Relaxed structures from a DFT study of SiCl2N(C(CH3)(NCH(CH3)2))(CH(CH3)2) adsorbed on Si-terminated CoSi2(111)

They can include metastable forms and reference structures, such as a clean host or a free molecule. Learned potentials proposed many of the starting structures, and made any amorphous part.

A slab (C8Cl2Co48H17N2Si97), relaxed in rev-vdW-DF2 with the first 72 atoms held:
174
Lattice="13.1029 0 0 -6.5515 11.3475 0 0 0 30" pbc="T T F"
Si 4.368 0 6
Si 10.919 0 6
Si 1.092 1.891 6
Si 7.643 1.891 6
Si -2.184 3.783 6
Si 4.368 3.783 6
Si 1.092 5.674 6
Si 7.643 5.674 6
Si -2.184 7.565 6
Si 4.368 7.565 6
Si -5.46 9.456 6
Si 1.092 9.456 6
Co 2.184 0 6.772
Co 8.735 0 6.772
Co -1.092 1.891 6.772
Co 5.46 1.891 6.772
Co 2.184 3.783 6.772
Co 8.735 3.783 6.772
Co -1.092 5.674 6.772
Co 5.459 5.674 6.772
Co -4.368 7.565 6.772
Co 2.184 7.565 6.772
Co -1.092 9.456 6.772
Co 5.459 9.456 6.772
Si 0 0 7.544
Si 6.551 0 7.544
Si 3.276 1.891 7.544
Si 9.827 1.891 7.544
Si 0 3.783 7.544
Si 6.551 3.783 7.544
Si -3.276 5.674 7.544
Si 3.276 5.674 7.544
Si 0 7.565 7.544
Si 6.551 7.565 7.544
Si -3.276 9.456 7.544
Si 3.276 9.456 7.544
Si 2.184 0 9.088
Si 8.735 0 9.088
Si -1.092 1.891 9.088
Si 5.46 1.891 9.088
Si 2.184 3.783 9.088
Si 8.735 3.783 9.088
Si -1.092 5.674 9.088
Si 5.459 5.674 9.088
Si -4.368 7.565 9.088
Si 2.184 7.565 9.088
Si -1.092 9.456 9.088
Si 5.459 9.456 9.088
Co 0 0 9.861
Co 6.551 0 9.861
Co 3.276 1.891 9.861
Co 9.827 1.891 9.861
Co 0 3.783 9.861
Co 6.551 3.783 9.861
Co -3.276 5.674 9.861
Co 3.276 5.674 9.861
Co 0 7.565 9.861
Co 6.551 7.565 9.861
Co -3.276 9.456 9.861
Co 3.276 9.456 9.861
Si 4.368 0 10.633
Si 10.919 0 10.633
Si 1.092 1.891 10.633
Si 7.643 1.891 10.633
Si -2.184 3.783 10.633
Si 4.368 3.783 10.633
Si 1.092 5.674 10.633
Si 7.643 5.674 10.633
Si -2.184 7.565 10.633
Si 4.368 7.565 10.633
Si -5.46 9.456 10.633
Si 1.092 9.456 10.633
Si 13.099 0.003 12.183
Si 3.275 1.896 12.18
Si 9.838 1.864 12.19
Si 0.005 3.791 12.184
Si 6.55 3.772 12.181
Si 3.285 5.696 12.189
Si 9.828 5.661 12.181
Si -0.001 7.564 12.184
Si 6.548 7.562 12.181
Si -3.306 9.453 12.191
Si 3.278 9.453 12.18
Si -0.001 11.341 12.184
Co 1.093 1.899 12.929
Co 7.646 1.881 12.932
Co 4.365 3.787 12.929
Co 10.922 3.77 12.931
Co 1.099 5.685 12.939
Co 7.643 5.664 12.922
Co -2.192 7.559 12.923
Co 1.097 9.45 12.938
Co -2.191 11.345 12.925
Co 4.382 7.588 12.969
Co 7.602 9.458 12.971
Co 4.383 11.317 12.977
Si 2.175 0.003 13.701
Si -1.088 1.883 13.711
Si 5.456 1.891 13.706
Si 2.187 3.794 13.717
Si 8.741 3.77 13.705
Si -1.09 5.67 13.709
Si 5.46 5.675 13.704
Si 2.194 7.575 13.74
Si 8.725 7.56 13.695
Si -1.101 9.452 13.69
Si 2.187 11.336 13.712
Si 5.444 9.452 13.835
Si 4.354 0.009 15.235
Si 1.106 1.921 15.232
Si 7.632 1.899 15.24
Si -2.181 3.78 15.246
Si 4.361 3.785 15.243
Si 7.657 5.642 15.221
Si -2.193 7.549 15.232
Si 1.108 5.694 15.254
Si 4.368 7.584 15.299
Si 1.091 9.459 15.258
Si 7.605 9.453 15.291
Si 4.36 11.302 15.319
Co 2.172 0.001 15.993
Co -1.087 1.883 16
Co 5.448 1.9 16.009
Co 2.185 3.8 16.025
Co 8.736 3.773 16.013
Co -1.088 5.661 16.011
Co 5.465 5.666 15.989
Co 8.727 7.556 15.983
Co -1.113 9.45 15.978
Co 2.171 11.342 16.005
Co 2.203 7.608 16.054
Co 5.41 9.44 16.351
Si 6.525 0.005 16.629
Si -0.021 7.555 16.645
Si 0.028 0.053 16.671
Si 3.263 1.891 16.704
Si 9.82 1.886 16.655
Si 0.002 3.774 16.703
Si 6.552 3.784 16.707
Si 3.278 5.689 16.699
Si 9.824 5.672 16.697
Si 6.589 7.487 16.658
Si -3.281 9.451 16.658
Si 3.171 9.503 17.035
H 0.949 9.09 18.249
Si 5.652 9.341 18.56
N 2.735 9.824 18.899
H 11.104 1.96 19.079
C 1.362 9.341 19.24
H 7.084 0.02 19.44
Cl 7.6 9.417 19.392
H -0.064 0.462 19.482
H 2.002 7.278 19.48
H -0.642 10.044 19.509
N 4.815 10.633 19.548
Cl 4.958 7.608 19.587
C 0.366 10.352 19.828
C 3.496 10.463 19.787
C 1.407 8.027 20.02
C 11.484 1.758 20.091
H 0.382 7.641 20.132
C 12.17 0.395 20.158
H -0.874 2.535 20.323
H 10.661 1.866 20.809
H 0.368 10.385 20.925
H 8.793 0.434 20.964
H 1.839 8.149 21.025
C 2.93 10.937 21.097
C 12.725 0.096 21.561
H 2.371 10.119 21.567
H 0.549 0.67 21.705
H 6.415 10.381 21.683
H 3.728 11.227 21.778
H 12.033 0.399 22.36

A slab (C8Cl2Co48H17N2Si97), relaxed in rev-vdW-DF2 with the first 72 atoms held:
174
Lattice="13.1029 0 0 -6.5515 11.3475 0 0 0 30" pbc="T T F"
Si 4.368 0 6
Si 10.919 0 6
Si 1.092 1.891 6
Si 7.643 1.891 6
Si -2.184 3.783 6
Si 4.368 3.783 6
Si 1.092 5.674 6
Si 7.643 5.674 6
Si -2.184 7.565 6
Si 4.368 7.565 6
Si -5.46 9.456 6
Si 1.092 9.456 6
Co 2.184 0 6.772
Co 8.735 0 6.772
Co -1.092 1.891 6.772
Co 5.46 1.891 6.772
Co 2.184 3.783 6.772
Co 8.735 3.783 6.772
Co -1.092 5.674 6.772
Co 5.459 5.674 6.772
Co -4.368 7.565 6.772
Co 2.184 7.565 6.772
Co -1.092 9.456 6.772
Co 5.459 9.456 6.772
Si 0 0 7.544
Si 6.551 0 7.544
Si 3.276 1.891 7.544
Si 9.827 1.891 7.544
Si 0 3.783 7.544
Si 6.551 3.783 7.544
Si -3.276 5.674 7.544
Si 3.276 5.674 7.544
Si 0 7.565 7.544
Si 6.551 7.565 7.544
Si -3.276 9.456 7.544
Si 3.276 9.456 7.544
Si 2.184 0 9.088
Si 8.735 0 9.088
Si -1.092 1.891 9.088
Si 5.46 1.891 9.088
Si 2.184 3.783 9.088
Si 8.735 3.783 9.088
Si -1.092 5.674 9.088
Si 5.459 5.674 9.088
Si -4.368 7.565 9.088
Si 2.184 7.565 9.088
Si -1.092 9.456 9.088
Si 5.459 9.456 9.088
Co 0 0 9.861
Co 6.551 0 9.861
Co 3.276 1.891 9.861
Co 9.827 1.891 9.861
Co 0 3.783 9.861
Co 6.551 3.783 9.861
Co -3.276 5.674 9.861
Co 3.276 5.674 9.861
Co 0 7.565 9.861
Co 6.551 7.565 9.861
Co -3.276 9.456 9.861
Co 3.276 9.456 9.861
Si 4.368 0 10.633
Si 10.919 0 10.633
Si 1.092 1.891 10.633
Si 7.643 1.891 10.633
Si -2.184 3.783 10.633
Si 4.368 3.783 10.633
Si 1.092 5.674 10.633
Si 7.643 5.674 10.633
Si -2.184 7.565 10.633
Si 4.368 7.565 10.633
Si -5.46 9.456 10.633
Si 1.092 9.456 10.633
Si 6.565 0.026 12.189
Si 3.264 1.892 12.181
Si 9.832 1.89 12.182
Si -0.029 3.781 12.19
Si 6.55 3.784 12.181
Si 3.268 5.675 12.181
Si 9.823 5.668 12.18
Si 6.566 7.542 12.189
Si -0.005 7.566 12.184
Si -3.275 9.453 12.184
Si 3.281 9.45 12.181
Si 6.556 11.334 12.185
Co 4.367 0.006 12.923
Co 1.079 1.889 12.932
Co 4.359 3.782 12.921
Co 1.083 5.672 12.931
Co -2.191 7.558 12.938
Co 4.373 7.561 12.928
Co 7.65 9.44 12.939
Co 1.093 9.462 12.925
Co 4.373 11.339 12.928
Co 7.666 1.926 12.972
Co 10.886 3.782 12.977
Co 7.657 5.646 12.969
Si 8.742 0.005 13.702
Si 5.46 1.899 13.697
Si 12.001 1.888 13.711
Si 2.171 3.78 13.705
Si -1.102 5.672 13.714
Si 5.46 5.668 13.702
Si 8.739 7.548 13.74
Si 2.185 7.565 13.705
Si 5.468 9.444 13.715
Si -1.091 9.463 13.69
Si -4.372 11.343 13.71
Si 8.74 3.796 13.836
Si 4.359 0.015 15.231
Si 1.089 1.888 15.247
Si 4.333 3.786 15.221
Si 1.103 5.678 15.239
Si 4.372 7.569 15.243
Si 1.106 9.463 15.235
Si 4.385 11.32 15.232
Si 7.659 1.925 15.291
Si 10.884 3.811 15.319
Si 7.66 5.662 15.3
Si -2.181 7.563 15.258
Si 7.654 9.43 15.254
Co 8.741 0.007 15.994
Co 5.455 1.9 15.985
Co 12 1.887 15.999
Co 2.175 3.783 16.012
Co -1.09 5.685 16.006
Co 5.45 5.67 15.986
Co 2.196 7.567 16.008
Co 5.475 9.443 16.024
Co -1.087 9.474 15.977
Co -4.379 11.346 16.012
Co -4.34 7.522 16.054
Co 8.745 3.832 16.352
Si 0.016 7.584 16.631
Si -3.272 9.475 16.648
Si 6.548 0.003 16.659
Si 13.095 -0.001 16.701
Si 9.858 1.837 16.672
Si 3.275 1.891 16.7
Si 0 3.789 16.654
Si 6.465 3.787 16.657
Si 3.277 5.67 16.704
Si 6.564 7.553 16.698
Si 3.281 9.463 16.704
Si -3.181 5.737 17.039
H -2.418 7.858 18.254
Si 8.533 3.666 18.56
N -2.686 5.945 18.902
H -0.594 2.617 19.076
C -2.409 7.374 19.244
Cl 7.613 1.947 19.393
H -0.241 7.063 19.439
H 10.24 1.702 19.48
N 10.069 3.739 19.549
H -4.512 7.862 19.489
H -0.788 8.746 19.513
Cl 7.385 5.141 19.584
C -2.516 4.964 19.788
C -1.032 7.72 19.83
C -3.564 7.997 20.027
C -0.958 2.389 20.088
H -3.379 9.077 20.139
C 10.622 2.485 20.157
H -0.664 1.353 20.317
H -0.448 3.042 20.807
H -1.002 7.7 20.927
H -0.743 5.377 20.964
H -3.674 7.562 21.032
C -1.82 5.211 21.098
C 10.084 2.154 21.56
H -2.242 6.106 21.57
H 10.112 1.064 21.702
H 9.045 2.482 21.683
H -1.972 4.374 21.778
H 10.695 2.598 22.359

A slab (C8Cl2Co48H17N2Si97), relaxed in rev-vdW-DF2 with the first 72 atoms held:
174
Lattice="13.1029 0 0 -6.5515 11.3475 0 0 0 30" pbc="T T F"
Si 4.368 0 6
Si 10.919 0 6
Si 1.092 1.891 6
Si 7.643 1.891 6
Si -2.184 3.783 6
Si 4.368 3.783 6
Si 1.092 5.674 6
Si 7.643 5.674 6
Si -2.184 7.565 6
Si 4.368 7.565 6
Si -5.46 9.456 6
Si 1.092 9.456 6
Co 2.184 0 6.772
Co 8.735 0 6.772
Co -1.092 1.891 6.772
Co 5.46 1.891 6.772
Co 2.184 3.783 6.772
Co 8.735 3.783 6.772
Co -1.092 5.674 6.772
Co 5.459 5.674 6.772
Co -4.368 7.565 6.772
Co 2.184 7.565 6.772
Co -1.092 9.456 6.772
Co 5.459 9.456 6.772
Si 0 0 7.544
Si 6.551 0 7.544
Si 3.276 1.891 7.544
Si 9.827 1.891 7.544
Si 0 3.783 7.544
Si 6.551 3.783 7.544
Si -3.276 5.674 7.544
Si 3.276 5.674 7.544
Si 0 7.565 7.544
Si 6.551 7.565 7.544
Si -3.276 9.456 7.544
Si 3.276 9.456 7.544
Si 2.184 0 9.088
Si 8.735 0 9.088
Si -1.092 1.891 9.088
Si 5.46 1.891 9.088
Si 2.184 3.783 9.088
Si 8.735 3.783 9.088
Si -1.092 5.674 9.088
Si 5.459 5.674 9.088
Si -4.368 7.565 9.088
Si 2.184 7.565 9.088
Si -1.092 9.456 9.088
Si 5.459 9.456 9.088
Co 0 0 9.861
Co 6.551 0 9.861
Co 3.276 1.891 9.861
Co 9.827 1.891 9.861
Co 0 3.783 9.861
Co 6.551 3.783 9.861
Co -3.276 5.674 9.861
Co 3.276 5.674 9.861
Co 0 7.565 9.861
Co 6.551 7.565 9.861
Co -3.276 9.456 9.861
Co 3.276 9.456 9.861
Si 4.368 0 10.633
Si 10.919 0 10.633
Si 1.092 1.891 10.633
Si 7.643 1.891 10.633
Si -2.184 3.783 10.633
Si 4.368 3.783 10.633
Si 1.092 5.674 10.633
Si 7.643 5.674 10.633
Si -2.184 7.565 10.633
Si 4.368 7.565 10.633
Si -5.46 9.456 10.633
Si 1.092 9.456 10.633
Si 6.556 0 12.182
Si 13.092 0.002 12.18
Si 3.273 1.894 12.18
Si 9.798 1.891 12.19
Si -0.008 3.784 12.182
Si 6.548 3.778 12.18
Si 3.292 5.648 12.19
Si 9.824 5.674 12.184
Si 0.006 7.558 12.181
Si 6.553 7.561 12.184
Si 3.282 9.443 12.184
Si -3.26 9.484 12.189
Co 10.908 0 12.931
Co 1.083 1.892 12.923
Co 10.909 3.779 12.933
Co 1.098 5.669 12.928
Co 7.638 5.666 12.938
Co 4.375 7.547 12.938
Co -2.18 7.57 12.924
Co 1.098 9.448 12.927
Co -5.458 9.463 12.921
Co 4.391 0.038 12.973
Co 7.609 1.893 12.979
Co 4.384 3.752 12.972
Si 2.184 0.009 13.696
Si 11.998 1.889 13.709
Si 2.185 3.776 13.703
Si 8.726 3.782 13.719
Si -1.09 5.673 13.705
Si 5.465 5.656 13.739
Si -4.365 7.572 13.687
Si 2.193 7.552 13.714
Si -1.084 9.462 13.699
Si 5.456 9.452 13.705
Si 2.176 11.345 13.704
Si 5.467 1.905 13.844
Si 10.919 0.001 15.245
Si 1.056 1.896 15.223
Si -2.175 3.784 15.244
Si 1.098 5.676 15.243
Si -2.166 7.573 15.233
Si 1.113 9.428 15.232
Si -5.466 9.473 15.228
Si 4.379 0.036 15.29
Si 7.614 1.924 15.32
Si 4.388 3.767 15.306
Si 7.648 5.672 15.257
Si 4.38 7.537 15.253
Co 2.179 0.011 15.985
Co 12 1.893 16.018
Co 2.177 3.777 15.986
Co 8.737 3.794 16.015
Co -1.078 5.676 16.007
Co -4.36 7.584 15.972
Co 2.2 7.551 16.023
Co -1.083 9.467 15.99
Co 5.451 9.455 16.005
Co 2.175 11.345 15.988
Co 5.491 5.628 16.053
Co 5.477 1.941 16.382
Si -3.257 5.694 16.625
Si 6.558 7.586 16.638
Si 0.026 11.302 16.645
Si 0 0 16.699
Si 3.192 1.895 16.662
Si 9.823 1.891 16.682
Si 0.003 3.78 16.704
Si 3.291 5.661 16.697
Si 0.005 7.574 16.704
Si -3.277 9.46 16.657
Si 3.274 9.455 16.688
Si 6.648 3.843 17.052
H 7.423 5.963 18.209
Si 5.27 1.766 18.595
N 7.116 4.078 18.916
H 1.791 11.001 19.038
C 7.423 5.513 19.215
Cl 4.3 0.058 19.382
H 5.328 6.038 19.442
H 9.102 6.836 19.388
H 0.182 10.34 19.45
H 9.576 5.129 19.45
N 6.77 1.876 19.649
Cl 4.084 3.248 19.588
C 7.247 3.133 19.846
C 8.812 5.848 19.782
C 1.072 10.842 19.853
C 6.279 6.189 19.971
H 6.478 7.271 20.026
C 7.3 0.804 20.567
H 1.533 10.16 20.585
H 8.275 1.187 20.895
H 8.841 5.914 20.877
H 6.165 5.81 20.997
H 8.992 3.427 21.094
C 7.895 3.46 21.169
H 7.615 4.467 21.482
H -0.928 11.205 21.609
C 6.431 0.569 21.813
H 7.578 2.772 21.953
H 5.967 1.494 22.181
H 7.06 0.152 22.615

A slab (C8Cl2Co48H17N2Si97), relaxed in rev-vdW-DF2 with the first 72 atoms held:
174
Lattice="13.1029 0 0 -6.5515 11.3475 0 0 0 30" pbc="T T F"
Si 4.368 0 6
Si 10.919 0 6
Si 1.092 1.891 6
Si 7.643 1.891 6
Si -2.184 3.783 6
Si 4.368 3.783 6
Si 1.092 5.674 6
Si 7.643 5.674 6
Si -2.184 7.565 6
Si 4.368 7.565 6
Si -5.46 9.456 6
Si 1.092 9.456 6
Co 2.184 0 6.772
Co 8.735 0 6.772
Co -1.092 1.891 6.772
Co 5.46 1.891 6.772
Co 2.184 3.783 6.772
Co 8.735 3.783 6.772
Co -1.092 5.674 6.772
Co 5.459 5.674 6.772
Co -4.368 7.565 6.772
Co 2.184 7.565 6.772
Co -1.092 9.456 6.772
Co 5.459 9.456 6.772
Si 0 0 7.544
Si 6.551 0 7.544
Si 3.276 1.891 7.544
Si 9.827 1.891 7.544
Si 0 3.783 7.544
Si 6.551 3.783 7.544
Si -3.276 5.674 7.544
Si 3.276 5.674 7.544
Si 0 7.565 7.544
Si 6.551 7.565 7.544
Si -3.276 9.456 7.544
Si 3.276 9.456 7.544
Si 2.184 0 9.088
Si 8.735 0 9.088
Si -1.092 1.891 9.088
Si 5.46 1.891 9.088
Si 2.184 3.783 9.088
Si 8.735 3.783 9.088
Si -1.092 5.674 9.088
Si 5.459 5.674 9.088
Si -4.368 7.565 9.088
Si 2.184 7.565 9.088
Si -1.092 9.456 9.088
Si 5.459 9.456 9.088
Co 0 0 9.861
Co 6.551 0 9.861
Co 3.276 1.891 9.861
Co 9.827 1.891 9.861
Co 0 3.783 9.861
Co 6.551 3.783 9.861
Co -3.276 5.674 9.861
Co 3.276 5.674 9.861
Co 0 7.565 9.861
Co 6.551 7.565 9.861
Co -3.276 9.456 9.861
Co 3.276 9.456 9.861
Si 4.368 0 10.633
Si 10.919 0 10.633
Si 1.092 1.891 10.633
Si 7.643 1.891 10.633
Si -2.184 3.783 10.633
Si 4.368 3.783 10.633
Si 1.092 5.674 10.633
Si 7.643 5.674 10.633
Si -2.184 7.565 10.633
Si 4.368 7.565 10.633
Si -5.46 9.456 10.633
Si 1.092 9.456 10.633
Si 0.003 0 12.179
Si 6.544 0.002 12.181
Si 3.247 1.892 12.189
Si 9.827 1.895 12.182
Si -0.001 3.776 12.178
Si 6.541 3.78 12.183
Si -3.261 5.647 12.19
Si 3.273 5.673 12.184
Si 0.004 7.562 12.183
Si 6.558 7.556 12.18
Si -3.27 9.45 12.181
Si 3.292 9.481 12.189
Co 4.361 0.003 12.928
Co 7.636 1.892 12.928
Co 4.354 3.78 12.934
Co 1.09 5.665 12.941
Co 7.65 5.663 12.931
Co -2.18 7.555 12.936
Co 4.372 7.568 12.923
Co -5.455 9.45 12.92
Co 1.095 9.46 12.926
Co 10.94 0.036 12.971
Co 1.059 1.888 12.972
Co -2.164 3.752 12.984
Si 8.738 0.008 13.701
Si 5.446 1.892 13.713
Si 2.17 3.778 13.73
Si 8.738 3.773 13.709
Si -1.087 5.665 13.706
Si 5.458 5.668 13.706
Si 2.19 7.57 13.692
Si 8.738 7.554 13.702
Si -1.093 9.46 13.705
Si 5.467 9.46 13.695
Si -4.372 11.344 13.705
Si -1.083 1.899 13.841
Si 4.366 0.009 15.242
Si 7.61 1.892 15.231
Si 4.348 3.778 15.247
Si 7.643 5.672 15.243
Si -2.189 7.586 15.244
Si 4.385 7.563 15.231
Si -5.44 9.432 15.218
Si 1.088 9.471 15.235
Si 10.942 0.022 15.289
Si 1.072 1.896 15.303
Si -2.138 3.766 15.325
Si 1.091 5.676 15.259
Co 8.737 0.006 15.993
Co 5.443 1.897 16.023
Co 2.148 3.785 16.035
Co 8.739 3.768 15.999
Co -1.088 5.689 15.991
Co 5.467 5.665 16.009
Co -4.366 7.562 16.008
Co 2.198 7.578 15.981
Co -1.098 9.475 16.008
Co 5.47 9.454 15.983
Co -4.368 11.339 15.994
Co -1.064 1.911 16.373
Si 3.295 5.683 16.646
Si 9.812 5.678 16.646
Si 0.009 7.601 16.632
Si 6.556 0.011 16.705
Si 3.262 1.896 16.695
Si 9.767 1.883 16.657
Si 6.552 3.778 16.695
Si 6.553 7.566 16.697
Si -3.282 9.458 16.705
Si 3.281 9.457 16.658
Si -6.504 11.269 16.668
Si 0.031 3.846 16.961
H 1.397 5.709 18.238
Si 11.998 1.673 18.592
N -0.18 4.468 18.734
H 8.433 2.917 19.131
C 0.941 5.372 19.183
H 2.293 3.666 19.323
Cl 4.487 11.297 19.37
N 11.217 3.071 19.546
C -1.303 4.282 19.467
H 0.021 7.368 19.458
H 8.902 1.271 19.63
Cl 0.708 1.446 19.662
H -1.601 6.394 19.653
H -3.06 5.437 19.818
C 1.978 4.528 19.925
C 8.803 2.308 19.968
C 0.671 6.651 19.978
H 2.865 5.147 20.13
C -1.993 5.476 20.085
H 1.648 7.145 20.09
C 10.092 2.899 20.536
H 8.04 2.332 20.763
H 9.82 3.908 20.854
H 1.576 4.16 20.881
H 0.279 6.461 20.987
H -1.913 5.523 21.181
H 10.884 1.155 21.619
C 10.612 2.2 21.798
H 11.495 2.724 22.192
H 9.824 2.228 22.565
